Relaxed structures: amorphous SiO2/HfO2 with an oxide layer of 75% Ho and 25% W

Each slab has the added oxide between SiO2 below and HfO2 above. Learned potentials melted, quenched and relaxed it. DFT then relaxed only its middle, for up to 12 steps.

A slab (Hf24Ho6O111Si24W2), relaxed in r2SCAN:
167
Lattice="10.5 0 0 0 10.5 0 0 0 30" pbc="T T F"
O 8.519 3.264 5.541
O 7.074 5.351 5.47
O 4.987 6.878 5.63
O 9.658 9.838 5.662
O 0.181 1.954 5.81
O 0.359 4.674 5.822
O 10.15 7.222 5.833
O 5.812 2.971 5.908
O 3.707 4.437 5.945
O 2.232 6.563 5.9
O 7.643 7.976 5.911
Si 7.146 3.866 6.139
Si 6.57 6.749 6.121
Si 9.993 3.36 6.233
Si 3.713 6.039 6.293
Si 9.18 8.419 6.338
Si 0.732 6.16 6.402
Si 0.029 0.477 6.461
O 3.584 1.677 6.553
Si 4.358 3.107 6.642
O 1.559 10.446 6.67
Si 2.772 0.63 7.512
O 6.54 6.491 7.709
O 9.819 3.483 7.844
O 7.267 3.893 7.763
O 9.779 0.637 7.906
O 3.912 6.239 7.897
O 0.684 6.24 8.032
O 9.44 8.628 7.957
O 3.672 9.899 8.113
O 4.418 3.445 8.212
O 2.139 1.494 8.74
Si 8.556 4.02 8.718
Si 5.299 6.483 8.721
O 8.817 5.601 9.041
Si 9.726 9.904 8.982
O 5.296 8.038 9.231
Si 10.184 6.404 9.341
Si 4.107 9.086 9.487
O 0.686 9.976 9.723
Si 4.717 3.784 9.801
O 5.456 5.303 9.794
O 8.629 0.205 9.904
O 8.367 3.052 9.995
Si 1.342 0.96 10.051
O 9.612 7.799 10.11
O 3.013 8.145 10.331
Si 9.023 1.679 10.505
O 0.118 1.915 10.485
O 5.611 2.75 10.631
O 3.355 4.059 10.649
O 0.447 5.737 10.626
O 4.542 10.148 10.647
O 2.302 0.86 11.332
Si 8.887 7.813 11.6
O 7.783 6.709 11.812
Si 3.64 0.161 11.907
Si 3.253 7.786 11.911
O 8.361 9.282 11.963
O 8.501 1.494 12.061
Si 0.555 6.225 12.155
O 2.115 6.658 12.388
O 4.537 6.944 12.374
Ho 3.617 4.808 12.539
O 10.211 7.545 12.572
Ho 6.2 2.31 12.676
O 3.007 9.253 12.683
Si 8.827 0.049 12.845
O 4.441 1.069 12.912
O 5.621 4.387 13.053
O 0.113 5.038 13.143
O 10.277 10.365 13.426
Ho 6.564 6.232 13.485
O 7.578 0.199 13.877
O 2.358 3.879 14.206
O 5.432 9.058 14.259
Si 9.927 5.007 14.634
Ho 1.367 9.583 14.614
O 8.372 5.482 14.664
Si 6.893 9.587 14.802
O 6.048 2.297 14.883
O 1.534 1.225 14.961
O 7.786 8.232 14.954
O 10.37 3.529 15.213
O 2.749 7.802 15.184
O 5.225 6.723 15.334
W 1.665 2.881 15.491
O 0.141 6.065 15.664
W 4.391 8.253 15.65
O 10.415 8.969 16.141
O 3.672 10.133 16.085
Hf 5.044 1.523 16.215
Hf 9.178 7.395 16.153
O 6.511 10.31 16.177
O 3.393 2.763 16.295
O 1.296 3.295 17.358
O 4.752 8.244 17.505
O 5.593 2.943 17.729
O 8.734 5.926 17.784
O 8.72 8.426 17.87
O 1.654 0.522 18.009
O 8.702 3.35 18.02
Ho 3.478 4.441 17.983
O 5.345 5.614 18.038
O 1.731 8.502 18.033
O 8.867 0.529 18.074
O 1.642 5.708 18.102
O 5.074 0.463 18.177
Hf 10.401 4.555 18.246
Hf 10.483 9.673 18.246
Ho 7.018 9.813 18.243
Hf 3.329 9.755 18.303
Hf 6.983 4.381 18.359
Hf 8.767 1.893 19.538
O 3.424 2.919 19.461
Hf 5.139 6.998 19.515
Hf 1.751 7.099 19.539
Hf 1.696 1.808 19.567
Hf 5.24 1.88 19.6
O 0.078 3.045 19.65
Hf 8.656 7.112 19.557
O 6.83 8.14 19.606
O 10.408 8.242 19.721
O 3.546 8.264 19.734
O 6.94 3.051 19.86
O 3.361 0.442 20.029
O 10.496 0.474 20.011
O 6.981 0.567 20.014
O 3.468 5.727 19.982
O 7.07 5.657 19.98
O 10.324 5.696 19.962
O 1.699 1.618 21.663
O 5.205 1.614 21.663
O 8.702 1.617 21.666
O 1.699 6.869 21.665
O 5.204 6.865 21.66
O 8.705 6.866 21.66
O 1.703 4.339 21.86
O 5.203 4.337 21.853
O 8.703 4.338 21.862
O 1.702 9.59 21.862
O 5.204 9.586 21.856
O 8.702 9.589 21.857
Hf 3.453 0.202 22.146
Hf 6.953 0.204 22.147
Hf 10.451 0.204 22.149
Hf 3.453 5.453 22.145
Hf 6.953 5.452 22.143
Hf 10.453 5.454 22.149
Hf 1.703 2.866 23.249
Hf 5.202 2.867 23.246
Hf 5.203 8.115 23.246
Hf 8.702 8.116 23.247
Hf 8.702 2.866 23.253
Hf 1.702 8.117 23.25
O 3.452 1.57 23.618
O 6.953 1.571 23.623
O 10.452 1.572 23.624
O 3.454 6.819 23.619
O 6.954 6.821 23.616
O 10.45 6.821 23.623
O 3.454 4.012 23.672
O 6.949 4.014 23.673
O 10.453 4.014 23.676
O 3.453 9.261 23.673
O 6.951 9.263 23.674
O 10.45 9.264 23.674

A slab (Hf24Ho6O111Si24W2), relaxed in r2SCAN:
167
Lattice="10.5 0 0 0 10.5 0 0 0 29" pbc="T T F"
O 1.726 0.815 5.051
O 8.563 4.352 5.105
O 8.873 7.211 5.185
O 9.904 9.843 5.173
O 4.494 1.259 5.25
O 7.326 1.817 5.375
O 9.898 2.016 5.41
O 2.766 3.223 5.433
Si 0.227 0.651 5.714
Si 2.967 1.622 5.744
O 5.592 3.574 5.657
O 6.58 5.995 5.714
Si 8.563 2.838 5.791
Si 8.208 5.837 5.761
Si 5.797 2.002 5.918
O 1.761 5.754 5.937
Si 9.53 8.482 6
Si 2.728 4.519 6.386
Si 5.654 4.928 6.522
O 4.114 5.325 6.648
O 0.451 7.987 6.554
Si 1.43 6.865 7.088
O 8.553 8.902 7.214
O 0.432 0.506 7.329
O 2.876 1.287 7.338
O 8.64 5.703 7.332
O 8.455 3.114 7.405
O 5.712 1.647 7.489
O 2.737 7.598 7.719
O 2.188 3.916 7.802
O 6.353 4.644 7.968
O 4.369 9.627 7.981
Si 7.969 4.474 8.179
Si 1.719 0.686 8.313
O 0.811 6.047 8.34
Si 5.358 0.351 8.425
O 10.41 3.081 8.574
O 6.681 10.021 8.631
Si 0.918 4.404 8.707
Si 3.258 8.711 8.74
Si 8.082 9.222 8.711
O 2.06 9.783 8.998
O 9.145 0.203 9.107
Si 9.802 1.705 9.443
O 1.22 1.512 9.717
O 8.432 4.582 9.664
O 4.868 0.958 9.8
O 8.006 8.188 9.932
O 3.656 7.938 10.097
O 1.395 4.247 10.245
O 9.281 2.167 10.842
O 3.449 2.704 10.802
Si 1.866 2.799 10.769
Si 4.962 2.075 10.973
O 6.151 3.103 11.009
Si 7.292 7.817 11.375
O 5.761 8.269 11.524
Ho 8.1 3.777 11.569
O 7.515 6.247 11.737
Si 4.122 8.078 11.66
O 3.46 9.519 12.098
O 1.244 2.581 12.222
O 5.032 1.179 12.323
O 3.749 6.801 12.597
O 8.209 8.363 12.647
O 9.562 5.161 12.902
Si 3.982 0.235 13.07
O 2.988 4.219 13.347
W 8.549 6.472 13.461
Si 2.158 2.843 13.555
O 2.855 1.325 13.68
O 8.749 2.877 13.852
Si 3.303 5.791 13.897
O 7.318 0.538 14.268
O 7.233 5.875 14.43
O 4.449 9.994 14.379
O 9.625 7.46 14.534
Ho 9.071 9.619 14.484
O 1.998 6.416 14.591
Si 7.639 2.053 14.705
O 1.244 2.907 14.875
O 4.479 5.61 14.974
O 6.364 2.909 15.081
O 0.641 9.572 15.072
Hf 9.957 3.351 15.584
Ho 2.471 0.079 15.79
Ho 5.908 10.336 15.923
Ho 6.062 4.777 16.033
O 9.268 5.102 15.988
Ho 0.884 7.564 15.95
O 8.64 1.817 16.056
O 7.92 9.059 16.163
O 4.282 1.276 16.455
O 4.115 9.014 16.601
O 1.677 1.193 17.491
O 1.784 9.203 17.521
O 10.009 3.326 17.689
O 4.806 3.868 17.729
O 7.24 6.57 17.714
O 9.895 7.181 17.706
O 9.672 0.02 17.86
O 7.463 3.621 17.853
O 2.174 6.856 17.869
O 6.918 0.227 17.959
O 2.235 3.744 17.953
Hf 8.824 5.279 18.012
O 4.608 6.961 18
Hf 3.475 2.041 18.062
Hf 8.635 8.816 18.068
Hf 8.632 1.743 18.231
W 3.514 8.568 18.242
Hf 3.465 5.29 18.448
O 3.831 10.446 18.691
Hf 0.91 0.093 19.136
Hf 0.849 3.432 19.414
Hf 6.161 3.61 19.444
O 10.271 5.271 19.435
Hf 6.183 6.926 19.433
Hf 0.774 7.116 19.448
Hf 5.755 0.119 19.573
O 10.166 1.737 19.612
O 4.931 1.979 19.558
O 4.965 8.654 19.609
O 10.253 8.84 19.577
O 7.485 8.641 19.744
O 4.972 5.266 19.842
O 2.207 1.824 19.889
O 7.448 1.843 19.901
O 7.567 5.271 19.894
O 2.317 8.613 19.871
O 2.217 5.302 19.98
O 1.098 0.021 21.546
O 1.101 3.521 21.545
O 1.099 7.022 21.546
O 6.347 0.022 21.552
O 6.35 3.521 21.551
O 6.348 7.024 21.551
O 3.626 0.022 21.746
O 8.875 0.023 21.749
O 3.629 3.522 21.745
O 8.877 3.523 21.748
O 3.627 7.021 21.745
O 8.876 7.025 21.749
Hf 2.515 1.772 22.029
Hf 7.764 1.773 22.037
Hf 2.516 5.27 22.03
Hf 7.766 5.273 22.035
Hf 2.514 8.771 22.03
Hf 7.762 8.773 22.038
Hf 5.098 0.021 23.136
Hf 10.351 0.022 23.133
Hf 5.101 3.521 23.135
Hf 10.353 3.522 23.133
Hf 5.099 7.02 23.136
Hf 10.351 7.022 23.133
O 1.146 1.773 23.501
O 6.395 1.771 23.508
O 1.147 5.27 23.501
O 6.396 5.271 23.506
O 1.146 8.772 23.504
O 6.394 8.772 23.511
O 3.954 1.773 23.558
O 9.206 1.773 23.561
O 3.955 5.272 23.559
O 9.207 5.274 23.561
O 3.953 8.772 23.557
O 9.207 8.774 23.562

A slab (Hf24Ho6O111Si24W2), relaxed in r2SCAN:
167
Lattice="10.5 0 0 0 10.5 0 0 0 29" pbc="T T F"
O 9.453 1.031 5.058
O 2.692 1.472 5.071
O 0.976 9.902 5.05
O 3.424 9.337 5.244
O 3.265 4.152 5.293
O 4.354 6.725 5.316
O 9.105 8.671 5.257
O 8.498 3.562 5.44
Si 9.963 10.041 5.57
O 0.69 3.065 5.689
O 5.934 4.643 5.728
Si 2.359 10.477 5.665
Si 2.338 2.895 5.821
O 8.193 6.123 5.784
Si 9.647 2.476 5.853
Si 4.397 5.188 5.931
Si 4.208 8.184 6.064
Si 7.524 4.675 6.168
O 5.645 8.907 6.342
Si 8.807 7.499 6.39
O 9.979 10.101 7.192
O 2.252 0.192 7.298
O 10.143 7.243 7.253
O 9.347 2.107 7.416
O 2.799 2.696 7.378
O 3.351 7.867 7.417
O 7.481 0.161 7.544
O 3.961 5.355 7.5
O 7.769 8.031 7.497
Si 6.704 9.219 7.527
O 7.533 4.379 7.755
Si 9.003 0.622 7.973
Si 2.952 1.328 8.242
Si 3.072 6.487 8.252
O 1.5 6.109 8.385
O 4.458 0.77 8.506
Si 10.461 6.348 8.55
O 9.929 4.826 8.906
O 5.894 9.079 8.908
Si 6.952 4.149 9.242
O 1.954 1.567 9.485
O 7.025 2.538 9.493
O 9.325 0.575 9.577
Si 4.919 10.14 9.616
O 5.44 4.613 9.66
O 3.722 6.691 9.738
O 9.836 6.932 9.961
O 3.722 9.295 10.287
O 7.79 4.993 10.356
Si 9.379 5.374 10.376
O 3.137 3.689 10.467
O 5.785 0.428 10.714
Si 2.305 2.349 10.845
O 0.75 9.644 10.82
Si 6.554 1.831 10.883
Si 9.794 10.376 10.947
Si 4.606 4.119 10.958
Si 3.72 7.778 10.951
O 8.728 9.227 11.339
O 3.257 1.327 11.617
O 5.522 2.904 11.571
O 2.209 7.56 11.579
O 1.013 2.736 11.731
O 9.886 4.936 11.8
O 7.724 1.611 11.895
O 4.853 7.734 12.071
Si 1.314 8.78 12.07
O 10.052 0.699 12.402
O 4.431 4.886 12.408
Si 8.899 8.451 12.764
O 8.137 7.052 12.851
Si 0.318 2.052 13.023
O 0.038 8.416 13.084
O 2.23 9.614 13.135
Hf 3.588 0.653 13.395
Ho 8.533 4.858 13.373
Ho 6.153 8.028 13.745
O 9.597 2.782 13.786
O 8.107 9.373 13.844
Ho 8.005 1.113 13.88
O 4.112 2.579 13.952
W 5.305 4.153 13.958
O 6.282 5.701 14.031
O 5.287 10.307 13.984
O 1.472 1.56 14.085
O 6.834 3.201 14.092
O 9.889 5.64 14.843
Ho 1.168 9.748 15.075
O 3.111 0.254 15.475
O 1.357 7.559 15.502
O 4.63 4.414 15.637
Ho 2.882 2.7 15.81
O 7.076 0.628 15.87
O 1.646 4.537 15.861
O 5.575 8.256 15.888
W 0.636 6.011 16.047
Hf 5.093 0.043 16.142
O 10.106 0.283 16.278
O 4.754 1.945 16.788
O 9.87 6.572 17.292
Hf 8.297 0.552 17.401
Ho 5.779 3.803 17.581
O 2.098 2.086 17.773
O 7.399 2.423 17.834
Hf 5.821 7.822 17.815
O 7.387 9.184 17.826
O 6.724 5.933 17.863
O 1.742 6.223 17.909
O 1.863 9.339 17.936
O 4.689 9.609 17.913
Hf 0.777 0.641 18.144
O 9.73 1.758 18.473
Hf 0.467 7.792 18.552
O 9.867 9.607 18.598
O 4.059 4.121 18.877
O 4.188 7.404 19.087
O 9.337 4.39 19.33
Hf 3.325 9.423 19.422
Hf 2.88 5.756 19.47
Hf 8.039 5.812 19.481
Hf 3.029 2.406 19.554
Hf 8.356 2.691 19.594
O 7.696 0.583 19.738
Hf 8.242 9.11 19.68
O 4.095 0.751 19.784
O 9.423 7.382 19.782
O 1.55 0.676 20.003
O 6.839 4.128 19.991
O 6.82 7.66 19.973
O 1.814 4.102 20.089
O 1.759 7.641 20.068
O 2.836 2.381 21.671
O 8.086 2.38 21.672
O 2.835 5.874 21.669
O 8.085 5.877 21.673
O 2.834 9.379 21.666
O 8.083 9.378 21.671
O 0.308 2.383 21.867
O 5.557 2.375 21.86
O 0.306 5.878 21.864
O 5.557 5.872 21.865
O 0.306 9.379 21.866
O 5.556 9.374 21.863
Hf 1.422 0.63 22.152
Hf 6.673 0.626 22.153
Hf 1.425 4.131 22.155
Hf 6.675 4.125 22.153
Hf 1.42 7.628 22.15
Hf 6.671 7.624 22.154
Hf 4.09 2.374 23.254
Hf 9.338 2.38 23.258
Hf 4.086 5.872 23.254
Hf 9.338 5.877 23.257
Hf 4.084 9.373 23.251
Hf 9.335 9.377 23.256
O 2.792 0.626 23.625
O 8.041 0.628 23.628
O 2.794 4.129 23.63
O 8.043 4.128 23.63
O 2.79 7.629 23.622
O 8.04 7.631 23.629
O 5.234 0.624 23.675
O 10.483 0.63 23.678
O 5.236 4.121 23.679
O 10.486 4.131 23.683
O 5.231 7.622 23.678
O 10.482 7.627 23.679

A slab (Hf24Ho6O111Si24W2), relaxed in r2SCAN:
167
Lattice="10.5 0 0 0 10.5 0 0 0 30" pbc="T T F"
O 9.097 1.572 5.434
O 8.231 4.339 5.523
O 7.171 6.848 5.524
O 8.261 9.441 5.58
O 0.413 10.182 5.824
Si 9.341 0.075 6.085
Si 8.939 3.014 6.226
O 5.529 4.785 6.195
Si 7.1 5.345 6.205
Si 7.196 8.347 6.212
O 5.653 8.899 6.23
O 3.192 10.084 6.175
O 5.599 0.946 6.409
O 2.897 3.779 6.647
O 10.487 3.394 6.737
Si 4.717 10.113 6.795
Si 1.708 10.411 6.807
O 1.726 1.472 7.246
O 7.702 2.66 7.25
Si 1.526 3.075 7.311
Si 4.393 4.19 7.253
Si 6.295 1.896 7.547
O 9.164 0.213 7.703
O 7.702 8.119 7.742
O 7.541 5.536 7.764
O 5.116 2.912 7.949
O 1.435 9.415 8.063
O 4.487 10.1 8.404
O 4.138 5.215 8.486
O 6.744 0.899 8.738
Si 7.386 6.855 8.708
O 1.603 3.578 8.844
Si 8.28 0.438 9.024
O 5.848 6.997 9.207
Si 1.692 9.314 9.68
O 8.939 1.724 9.773
Si 4.871 5.777 9.784
Si 4.335 0.259 9.874
O 4.25 1.862 9.874
O 8.307 7.029 10.039
O 8.157 9.655 9.988
O 1.86 7.788 10.157
O 2.903 10.168 10.324
Si 1.536 3.841 10.445
O 0.402 9.943 10.404
O 5.4 4.405 10.53
O 1.337 5.415 10.74
O 5.502 10.332 10.886
Si 4.469 3.052 10.959
O 3.94 6.441 10.952
Si 8.182 8.372 10.975
O 0.394 2.89 11.087
Si 9.464 2.129 11.234
O 2.946 3.564 11.177
Si 2.272 6.651 11.25
O 6.757 8.296 11.798
Si 10.407 9.909 11.944
O 9.396 8.61 12.027
O 9.529 0.757 12.097
O 8.485 3.055 12.128
O 5.07 2.413 12.258
Si 5.953 9.689 12.273
O 2.246 6.924 12.817
O 4.582 9.042 12.95
O 0.968 9.979 13.126
Ho 5.352 6.567 13.152
O 6.855 0.04 13.257
O 7.466 6.295 13.43
O 9.812 4.754 13.646
Si 8.955 3.381 13.683
Ho 5.741 2.766 14.173
O 4.953 4.859 14.307
O 9.428 2.073 14.466
O 7.63 3.894 14.542
Si 4.179 9.127 14.568
O 9.773 7.302 14.679
Ho 8.381 0.149 14.838
Ho 1.794 0.495 14.767
W 8.647 5.934 14.773
Ho 1.441 7.068 14.889
O 4.303 0.188 15.008
O 5.07 7.814 14.976
O 2.621 8.91 14.958
O 2.312 5.226 15.52
O 6.863 1.48 15.699
O 4.259 2.592 15.792
O 7.437 8.938 15.852
O 0.102 0.097 15.973
O 7.474 6.4 16.072
Hf 4.222 4.639 16.237
O 9.539 4.769 16.191
O 0.966 2.522 16.49
Hf 5.192 0.988 16.807
Ho 8.005 3.228 16.786
W 6.228 7.92 16.767
Hf 0.977 4.612 17.027
O 5.15 6.349 17.142
O 5.159 9.358 17.103
Si 0.236 1.235 17.179
O 5.974 3.927 17.196
O 0.742 6.714 17.179
O 9.235 1.537 17.754
O 2.973 4.417 17.842
O 1.182 0.648 18.338
O 6.685 0.946 18.301
O 6.988 7.81 18.393
O 2.638 8.205 18.391
O 4.075 1.232 18.512
O 8.055 4.263 18.731
Hf 0.77 7.678 18.942
O 0.65 4.406 18.983
Hf 6.035 4.995 19.009
O 9.71 9.062 19.195
Hf 2.53 0.674 19.748
Hf 8.635 1.045 19.788
O 4.875 3.579 19.756
Hf 2.986 4.453 19.844
O 4.499 6.13 19.756
Hf 5.609 0.957 19.927
O 9.772 6.54 19.873
Hf 3.626 7.938 20.008
Hf 8.259 7.921 19.975
Hf 9.449 4.456 20.075
O 4.422 9.827 20.167
O 9.786 2.476 20.32
O 2.001 6.385 20.338
O 2.237 2.58 20.406
O 7.204 6.105 20.438
O 7.272 9.856 20.42
O 7.136 2.235 20.459
O 1.818 9.418 20.468
O 3.215 0.883 22.056
O 8.467 0.891 22.062
O 3.218 4.387 22.057
O 8.468 4.381 22.062
O 3.217 7.885 22.061
O 8.467 7.885 22.061
O 0.688 0.885 22.251
O 5.94 0.886 22.252
O 0.69 4.386 22.253
O 5.94 4.384 22.255
O 0.688 7.886 22.255
O 5.941 7.885 22.256
Hf 1.804 2.636 22.538
Hf 7.057 2.635 22.548
Hf 1.805 6.136 22.543
Hf 7.054 6.134 22.545
Hf 1.805 9.636 22.541
Hf 7.054 9.637 22.543
Hf 4.468 0.884 23.641
Hf 9.72 0.885 23.646
Hf 4.468 4.383 23.644
Hf 9.72 4.384 23.646
Hf 4.469 7.884 23.645
Hf 9.719 7.885 23.645
O 3.174 2.636 24.011
O 8.425 2.638 24.025
O 3.174 6.136 24.018
O 8.425 6.136 24.018
O 3.174 9.639 24.016
O 8.425 9.639 24.016
O 0.368 2.634 24.066
O 5.615 2.633 24.07
O 0.366 6.135 24.069
O 5.616 6.134 24.069
O 0.366 9.635 24.069
O 5.615 9.635 24.067

A slab (Hf24Ho6O111Si24W2), relaxed in r2SCAN:
167
Lattice="10.5 0 0 0 10.5 0 0 0 30" pbc="T T F"
O 8.393 4.509 5.326
O 8.244 7.063 5.316
O 7.973 9.884 5.4
O 0.347 5.81 5.537
O 7.394 2.097 5.668
O 5.726 4.216 5.801
O 3.001 4.612 5.83
Si 9.213 5.822 5.852
O 9.852 1.128 6.004
Si 7.237 3.66 6.104
Si 8.248 0.815 6.176
O 0.649 3.451 6.247
Si 8.273 8.459 6.157
Si 1.443 4.853 6.34
O 4.195 2.248 6.437
Si 4.308 3.884 6.524
O 9.821 8.393 6.594
Si 0.405 1.994 6.884
O 1.873 1.411 7.135
O 1.326 9.439 7.404
Si 3.43 1.327 7.525
O 9.158 5.789 7.479
O 7.431 8.527 7.573
O 3.8 10.243 7.629
O 7.784 0.582 7.73
O 7.485 3.846 7.717
O 1.698 5.361 7.871
Si 0.031 8.687 7.997
O 4.382 4.26 8.128
O 3.086 7.684 8.191
O 10.147 2.132 8.28
Si 2.68 9.255 8.252
Si 8.338 4.94 8.575
Si 7.905 9.722 8.611
Si 1.965 6.646 8.81
O 0.535 7.417 8.867
O 9.495 9.501 8.941
O 3.798 1.893 8.997
O 7.259 5.847 9.356
Si 4.353 3.317 9.485
O 9.53 4.396 9.521
Si 9.785 2.806 9.733
O 2.253 9.566 9.752
O 7.115 9.738 10.001
O 5.808 3.106 10.201
O 8.303 2.431 10.338
O 2.372 6.209 10.284
O 3.354 3.847 10.635
O 4.922 5.832 10.755
Si 6.502 6.004 10.765
O 0.396 2.566 10.893
Si 7.092 3.147 11.161
Si 3.404 5.375 11.201
O 6.737 7.484 11.325
Si 2.185 9.62 11.35
Si 7.136 9.048 11.461
O 0.979 0.147 11.646
O 7.206 4.777 11.686
O 3.69 10.136 11.685
O 8.622 8.986 12.147
Si 0.567 1.575 12.193
O 1.901 8.328 12.215
O 6.169 9.932 12.406
O 7.05 2.379 12.575
O 3.124 5.572 12.749
O 9.582 1.462 12.84
Si 4.645 10.082 12.964
O 1.733 1.969 13.287
Si 8.809 8.204 13.547
Si 8.274 2.024 13.6
O 9.711 6.872 13.789
O 4.207 0.839 13.858
Ho 2.585 7.308 13.883
O 4.456 8.727 13.898
O 7.316 7.608 13.964
O 8.721 3.403 14.346
Ho 8.064 5.46 14.271
O 7.604 0.875 14.578
O 9.433 9.215 14.668
W 2.82 1.809 14.877
O 4.13 2.977 15.235
Hf 5.717 7.842 15.303
O 4.072 6.689 15.379
O 9.862 1.284 15.573
O 1.598 2.846 15.721
O 6.416 5.862 15.82
W 8.671 0.033 15.925
O 1.695 8.074 15.893
O 2.76 0.412 16.059
O 9.073 5.597 16.223
O 7.329 9.04 16.189
Ho 9.981 3.341 16.35
Ho 10.142 7.668 16.291
Ho 4.209 4.813 16.356
O 4.913 8.797 16.939
O 7.863 3.35 17.06
Hf 2.986 9.066 17.157
O 9.921 9.685 17.177
O 7.972 0.71 17.525
O 2.434 4.758 17.509
Hf 7.421 5.341 17.549
O 0.39 1.771 17.908
O 5.529 4.327 18.095
O 3.006 7.362 18.335
Ho 6.738 9.362 18.318
O 0.112 4.396 18.354
O 10.458 7.301 18.403
O 5.764 0.854 18.537
O 7.571 7.146 18.451
Hf 7.019 2.476 18.651
Hf 1.742 3.034 18.694
Hf 9.834 0.388 18.946
Hf 1.496 6.083 18.971
O 3.51 2.319 19.132
O 3.276 9.837 19.067
O 7.791 4.474 19.381
O 8.667 1.993 19.641
O 8.522 9.369 19.619
Hf 8.995 7.428 19.94
Hf 4.462 0.774 19.98
Hf 4.487 4.354 19.981
O 2.553 4.595 19.953
Hf 9.577 3.887 20.061
O 5.031 6.29 20.209
Hf 3.878 7.944 20.162
O 0.588 10.144 20.225
O 5.695 2.662 20.414
O 0.743 2.697 20.465
O 10.373 5.819 20.518
O 5.403 9.47 20.498
O 2.155 7.099 20.741
O 7.697 6.996 21.506
O 9.977 8.033 21.745
O 9.46 3.877 22.014
O 4.351 4.387 22.076
O 4.369 1.008 22.236
O 6.982 1.006 22.185
O 9.689 1.11 22.214
O 6.88 4.453 22.195
O 4.419 7.857 22.2
Hf 0.276 9.917 22.15
O 1.597 4.48 22.419
Hf 0.928 6.476 22.402
Hf 5.859 2.734 22.572
Hf 5.965 6.267 22.602
O 1.669 0.821 22.744
Hf 0.527 2.678 22.679
O 1.691 8.425 22.949
Hf 5.766 9.947 22.915
Hf 8.54 7.689 23.273
O 6.564 8.216 23.404
Hf 8.451 4.381 23.597
O 9.844 6.113 23.609
Hf 3.145 4.483 23.721
O 9.279 9.588 23.712
Hf 8.319 1.067 23.75
Hf 3.244 1.203 23.883
Hf 3.385 7.83 23.858
O 4.492 2.804 24.112
O 7.213 2.82 24.08
O 4.57 6.095 24.121
O 7.414 6.055 24.099
O 9.688 2.737 24.232
O 2.115 6.238 24.163
O 2.014 2.813 24.284
O 3.946 9.785 24.307
O 6.703 0.124 24.49
